Relaxed point defects in ZnBeS2 (R3m)

Each is one defect in a periodic cell, named by the atoms that it adds and removes. Nearby atoms may have rearranged, and its site needn't be the most stable one. Unless it was free, the lattice is the bulk crystal's, which may come from another functional.

O in place of one S atom (Be12OS23Zn12, charge +2), loosely relaxed in r2SCAN:
48
Lattice="-7.2584 2.0953 -5.9561 -1.8146 -7.3336 -5.9561 -9.073 1.0477 5.9561" pbc="T T T"
S -9.107 -5.259 -9.511
Be -9.094 -3.164 -8.889
S -3.625 -6.266 -6.843
S -9.1 -3.166 -6.799
S -12.752 -3.1 -6.842
S -5.441 -3.14 -6.803
S -7.245 -0.007 -6.84
Zn -10.947 -4.218 -5.984
Zn -7.267 -4.191 -5.949
Zn -3.644 -4.194 -5.89
Zn -9.088 -1.073 -5.92
Zn -5.458 -1.056 -5.891
Zn -12.669 -1.025 -5.879
Zn -14.246 -4.344 -5.785
Zn -7.62 1.889 -5.752
S -11.045 -4.231 -3.658
S -14.58 -4.18 -3.575
S -3.589 -4.195 -3.593
S -7.013 -4.051 -3.599
S -16.354 -1.111 -3.577
S -9.079 -1.078 -3.608
S -12.702 -1.05 -3.586
S -5.425 -1.012 -3.594
S -10.915 2.104 -3.612
Be -9.399 -5.431 -3.265
Be -12.778 -5.291 -2.981
Be -5.321 -5.253 -2.968
Be -10.886 -2.121 -2.985
Be -7.209 -1.984 -2.97
Be -12.723 1.059 -2.987
Be -14.495 -2.083 -2.939
Be -3.634 -2.1 -2.939
Be -9.14 1.008 -2.945
Be -5.472 1.038 -2.933
O -8.189 -4.736 -2.725
S -10.896 -2.165 -0.895
S -7.248 -2.163 -0.889
S -3.621 -2.09 -0.858
S -9.131 1.009 -0.874
S -12.771 1.079 -0.896
S -5.477 1.041 -0.844
Zn -10.959 -0.037 0
Zn -7.304 -0.043 -0.027
Zn -3.656 0.004 0.029
Zn -9.072 -2.837 0.168
S -7.372 -0.122 2.299
S -10.941 -0.032 2.326
Be -9.156 -1.092 2.977

O in place of one S atom (Be12OS23Zn12, charge -2), loosely relaxed in r2SCAN:
48
Lattice="-7.2584 2.0953 -5.9561 -1.8146 -7.3336 -5.9561 -9.073 1.0477 5.9561" pbc="T T T"
O -9.905 -4.843 -9.386
Be -9.587 -3.463 -8.899
S -5.4 -3.18 -6.896
S -12.691 -3.139 -6.902
S -9.097 -3.14 -6.884
S -3.438 -6.418 -6.77
S -7.224 0.086 -6.843
Zn -7.259 -4.224 -6.065
Zn -14.528 -4.181 -5.968
Zn -8.996 -1.017 -5.991
Zn -10.884 -4.179 -5.913
Zn -6.622 1.762 -4.791
S -7.29 -4.177 -3.706
S -3.71 -4.157 -3.694
S -5.343 -1.173 -3.676
S -16.26 -1.106 -3.662
S -12.648 -1.044 -3.663
S -9.013 -0.989 -3.67
S -11.037 2.153 -3.717
S -14.278 -4.232 -3.648
S -10.817 -4.177 -3.614
Be -5.201 0.949 -3.265
Be -5.513 -5.201 -3.053
Be -14.469 -2.112 -3.032
Be -10.787 -2.058 -3.004
Be -7.239 -2.074 -3.045
Be -3.594 -2.147 -3.001
Be -12.732 1.064 -3.021
Be -9.118 1.483 -2.988
Be -12.572 -5.271 -2.877
Be -9.046 -5.247 -2.947
S -5.445 1.053 -1.104
S -9.106 -5.283 -0.876
S -10.849 -2.1 -0.911
S -7.238 -2.103 -0.948
S -3.601 -2.097 -0.91
S -12.692 1.037 -0.922
S -9.089 1.079 -0.899
Zn -12.668 -3.258 -0.083
Zn -7.229 0.015 -0.084
Zn -3.595 0.074 -0.119
Zn -9.032 -3.203 -0.004
Zn -5.421 -3.14 -0.027
Zn -14.547 -0.017 -0.048
Zn -10.885 -0.011 0.001
S -10.843 -0.047 2.313
S -7.262 -0.003 2.261
Be -9.038 -1.126 2.981

O in place of one S atom (Be12OS23Zn12, charge -1, atomic moments summing to 0.6 μB), loosely relaxed in r2SCAN:
48
Lattice="-7.2584 2.0953 -5.9561 -1.8146 -7.3336 -5.9561 -9.073 1.0477 5.9561" pbc="T T T"
S -9.072 -5.239 -9.551
Be -9.045 -3.154 -8.906
S -3.551 -6.29 -6.833
S -12.774 -3.151 -6.816
S -9.087 -3.113 -6.804
S -5.456 -3.147 -6.821
S -7.212 0.137 -6.805
Zn -14.814 -4.029 -6.069
Zn -10.929 -4.174 -5.913
Zn -7.285 -4.212 -5.927
Zn -3.619 -4.187 -5.945
Zn -12.723 -1.044 -5.932
Zn -9.014 -0.988 -5.935
Zn -5.457 -1.038 -5.938
S -14.548 -4.184 -3.653
S -10.891 -4.193 -3.598
S -7.241 -4.19 -3.619
S -3.626 -4.197 -3.61
S -12.708 -1.057 -3.604
S -5.453 -1.053 -3.601
S -16.339 -1.041 -3.602
S -9.067 -1.042 -3.612
S -10.875 2.092 -3.609
Be -12.717 -5.213 -2.971
Be -5.442 -5.227 -2.952
Be -14.553 -2.104 -2.966
Be -10.892 -2.108 -2.958
Be -3.627 -2.096 -2.968
Be -12.712 1.039 -2.961
Be -9.046 1.057 -2.955
Be -5.451 1.069 -2.957
Be -7.256 -2.115 -2.941
Be -9.032 -5.257 -2.806
O -8.988 -5.261 -1.266
S -7.344 -2.189 -0.851
S -10.843 -2.127 -0.874
S -3.627 -2.101 -0.872
S -5.435 1.012 -0.855
S -12.719 1.097 -0.872
S -9.06 1.054 -0.856
Zn -10.535 -6.012 -0.067
Zn -9.135 -3.556 -0.074
Zn -7.273 -0.07 0.028
Zn -10.899 -0.002 0.016
Zn -3.568 0.006 0.026
S -10.894 0.003 2.339
S -7.255 -0.025 2.343
Be -9.057 -1.053 3.013

O in place of one S atom (Be12OS23Zn12, charge +1, atomic moments summing to 0.5 μB), loosely relaxed in r2SCAN:
48
Lattice="-7.2584 2.0953 -5.9561 -1.8146 -7.3336 -5.9561 -9.073 1.0477 5.9561" pbc="T T T"
S -9.089 -5.248 -9.534
Be -9.072 -3.176 -8.87
S -3.547 -6.31 -6.825
S -5.457 -3.151 -6.782
S -12.833 -3.136 -6.816
S -9.12 -3.137 -6.773
S -7.237 0.083 -6.829
Zn -10.995 -4.205 -5.983
Zn -7.301 -4.221 -5.962
Zn -3.641 -4.222 -5.912
Zn -17.983 -4.098 -5.886
Zn -14.688 -4.124 -5.902
Zn -12.693 -1.047 -5.888
Zn -9.05 -1.005 -5.922
Zn -5.476 -1.041 -5.918
S -11.047 -4.228 -3.653
S -14.585 -4.181 -3.58
S -3.59 -4.203 -3.589
S -7.013 -4.049 -3.609
S -16.358 -1.113 -3.581
S -12.711 -1.054 -3.57
S -9.075 -1.072 -3.606
S -5.433 -1.007 -3.593
S -10.908 2.105 -3.603
Be -9.413 -5.436 -3.224
Be -12.786 -5.276 -2.97
Be -9.111 1.024 -2.972
Be -12.727 1.052 -2.953
Be -5.325 -5.246 -2.94
Be -14.527 -2.102 -2.921
Be -10.894 -2.12 -2.95
Be -3.638 -2.1 -2.944
Be -7.204 -1.988 -2.941
Be -5.471 1.064 -2.916
O -8.19 -4.729 -2.726
S -10.864 -2.179 -0.864
S -7.313 -2.212 -0.86
S -3.636 -2.098 -0.856
S -9.116 1.023 -0.885
S -12.762 1.109 -0.868
S -5.462 0.998 -0.82
Zn -7.326 -0.084 -0.028
Zn -10.942 -0.03 0.012
Zn -3.583 0 0.041
Zn -9.097 -3.325 0.055
S -7.37 -0.121 2.301
S -10.941 -0.03 2.333
Be -9.148 -1.102 2.983

O in place of one S atom (Be12OS23Zn12, charge -4), loosely relaxed in r2SCAN:
48
Lattice="-7.2584 2.0953 -5.9561 -1.8146 -7.3336 -5.9561 -9.073 1.0477 5.9561" pbc="T T T"
S -9.112 -5.239 -9.447
Be -9.08 -3.165 -8.88
S -12.696 -3.199 -7.023
S -7.244 0.039 -6.856
S -9.057 -3.108 -6.792
S -5.367 -3.094 -6.806
S -3.37 -6.395 -6.746
Zn -10.957 -4.157 -6.051
Zn -17.333 -4.121 -6.07
Zn -7.203 -4.147 -5.969
Zn -9.119 -0.944 -5.986
Zn -13.665 -1.717 -5.589
Zn -15.051 -3.84 -5.526
S -11 -4.112 -3.764
S -3.597 -4.172 -3.672
S -7.237 -4.139 -3.681
S -10.859 2.091 -3.671
S -16.4 -1.071 -3.576
S -12.656 -0.997 -3.551
S -9.062 -1.02 -3.648
S -5.412 -1.001 -3.646
S -14.464 -4.283 -3.311
Be -5.404 -5.211 -3.061
Be -9.197 -5.069 -2.964
Be -14.5 -2.106 -3.004
Be -7.212 -2.056 -3.014
Be -12.639 -5.253 -2.854
Be -10.885 -2.078 -2.943
Be -3.606 -2.084 -2.925
Be -12.664 1.082 -2.921
Be -9.051 1.074 -2.922
Be -5.459 1.074 -2.881
O -9.427 -4.862 -1.544
S -7.228 -2.059 -0.982
S -10.754 -2.157 -0.863
S -3.741 -2.151 -0.883
S -9.056 1.016 -0.836
S -5.404 1.036 -0.78
S -12.632 1.205 -0.847
Zn -8.83 -3.702 -0.092
Zn -12.608 -3.199 -0.059
Zn -3.484 -0.061 -0.063
Zn -10.923 -0.044 -0.019
Zn -14.44 0.114 -0.025
Zn -7.237 -0.068 0.056
S -10.872 -0.011 2.333
S -7.267 -0.018 2.353
Be -9.089 -1.104 2.996

O in place of one S atom (Be12OS23Zn12, charge -3, atomic moments summing to 0.5 μB), loosely relaxed in r2SCAN:
48
Lattice="-7.2584 2.0953 -5.9561 -1.8146 -7.3336 -5.9561 -9.073 1.0477 5.9561" pbc="T T T"
S -9.113 -5.26 -9.365
Be -9.008 -3.123 -8.913
S -3.507 -6.358 -6.81
S -12.841 -3.2 -6.845
S -9.083 -3.104 -6.805
S -5.358 -3.1 -6.847
S -7.254 0.142 -6.808
Zn -7.2 -4.166 -6.06
Zn -15.311 -4.126 -6.074
Zn -10.983 -4.13 -5.954
Zn -9.026 -0.981 -5.958
Zn -17.712 -3.931 -5.697
S -7.112 -4.107 -3.79
S -12.68 -1.035 -3.667
S -14.471 -4.162 -3.586
S -10.874 -4.16 -3.642
S -3.588 -4.181 -3.621
S -16.283 -1.023 -3.585
S -9.056 -1.021 -3.628
S -5.415 -1.018 -3.62
S -10.855 2.096 -3.628
Be -5.422 -5.202 -2.954
Be -8.882 -5.135 -2.993
Be -14.491 -2.082 -2.982
Be -10.888 -2.087 -2.983
Be -7.217 -2.096 -2.956
Be -3.605 -2.081 -2.975
Be -12.695 1.044 -2.984
Be -5.395 1.093 -2.961
Be -12.689 -5.188 -2.939
Be -9.066 1.052 -2.89
O -8.594 -4.967 -1.57
S -7.383 -2.187 -0.89
S -10.829 -2.094 -0.912
S -3.662 -2.118 -0.88
S -5.413 1.011 -0.852
S -12.678 1.099 -0.912
S -9.072 1.053 -0.81
Zn -9.41 -3.858 -0.125
Zn -5.537 -3.193 -0.052
Zn -12.623 -3.194 -0.017
Zn -7.26 -0.108 -0.006
Zn -10.911 -0.008 0.009
Zn -3.548 0 -0.002
Zn -14.519 0.081 -0.017
S -10.876 0.006 2.336
S -7.226 -0.007 2.309
Be -9.025 -1.062 3.017

O in place of one S atom (Be25OS49Zn25), relaxed in r2SCAN:
100
Lattice="-9.073 -5.2383 5.9561 0 10.4766 5.9561 -9.073 5.2383 -5.9561" pbc="T T T"
S -9.075 5.235 -3.638
Be -10.887 4.19 -2.975
Be -7.263 4.19 -2.975
Be -9.075 7.328 -2.975
S -16.338 1.042 -0.919
S -12.693 1.031 -0.891
S -5.458 1.032 -0.892
S -1.817 1.041 -0.92
S -9.075 1.058 -0.878
S -14.525 4.205 -0.89
S -10.893 4.186 -0.88
S -7.259 4.188 -0.88
S -3.627 4.203 -0.892
S -12.693 7.325 -0.877
S -9.075 7.333 -0.88
S -5.459 7.324 -0.876
S -10.907 10.469 -0.892
S -7.246 10.471 -0.892
S -9.079 13.618 -0.92
Zn -14.527 0.003 0.006
Zn -3.629 0.001 0.008
Zn -16.332 3.13 0.005
Zn -12.714 3.134 0.016
Zn -5.44 3.135 0.017
Zn -1.82 3.129 0.004
Zn -9.076 9.434 0.018
Zn -10.885 12.568 0.008
Zn -7.272 12.572 0.004
Zn -9.075 3.161 0.05
Zn -10.871 6.273 0.052
Zn -7.282 6.271 0.059
S -14.523 -0.003 2.322
S -10.888 -0.008 2.314
S -7.262 -0.008 2.315
S -3.628 -0.004 2.324
S -16.336 3.137 2.322
S -12.706 3.139 2.331
S -5.444 3.138 2.332
S -1.814 3.138 2.322
S -14.523 6.287 2.314
S -3.627 6.287 2.315
S -12.709 9.427 2.315
S -9.076 9.428 2.333
S -5.441 9.427 2.315
S -10.889 12.572 2.324
S -7.261 12.572 2.322
S -9.076 3.166 2.381
S -10.868 6.269 2.382
S -7.286 6.268 2.388
Be -9.075 -1.068 2.928
Be -14.534 8.388 2.928
Be -3.616 8.388 2.928
Be -5.447 -1.05 2.973
Be -12.703 -1.049 2.971
Be -14.521 2.091 2.984
Be -10.872 2.093 2.971
Be -7.279 2.093 2.972
Be -3.628 2.092 2.983
Be -16.332 5.237 2.971
Be -1.817 5.237 2.971
Be -12.695 5.252 2.971
Be -5.455 5.25 2.973
Be -10.899 8.362 2.972
Be -7.252 8.364 2.973
Be -12.705 11.52 2.972
Be -9.075 11.525 2.983
Be -5.445 11.521 2.971
Be -9.075 5.235 3.354
S -9.076 -1.076 5.029
O -9.078 5.234 4.966
S -14.541 8.391 5.029
S -3.611 8.39 5.029
S -10.854 2.142 5.06
S -7.297 2.143 5.061
S -12.643 5.242 5.06
S -5.511 5.24 5.062
S -10.864 8.322 5.062
S -7.289 8.321 5.063
Zn -10.697 4.298 5.833
Zn -7.461 4.299 5.838
Zn -9.078 7.101 5.839
Zn -9.075 1.011 5.949
Zn -12.734 7.348 5.949
Zn -5.417 7.347 5.949
Zn -12.678 1.078 5.952
Zn -5.472 1.079 5.952
Zn -14.478 4.195 5.951
Zn -3.674 4.194 5.952
Zn -10.873 10.434 5.952
Zn -7.277 10.434 5.952
Zn -0.007 10.471 5.955
S -10.854 4.208 8.189
S -7.298 4.208 8.194
S -9.076 7.287 8.194
S -9.075 1.038 8.269
S -12.71 7.334 8.269
S -5.441 7.333 8.271
Be -9.077 3.152 8.895
Be -10.881 6.276 8.895
Be -7.272 6.277 8.897
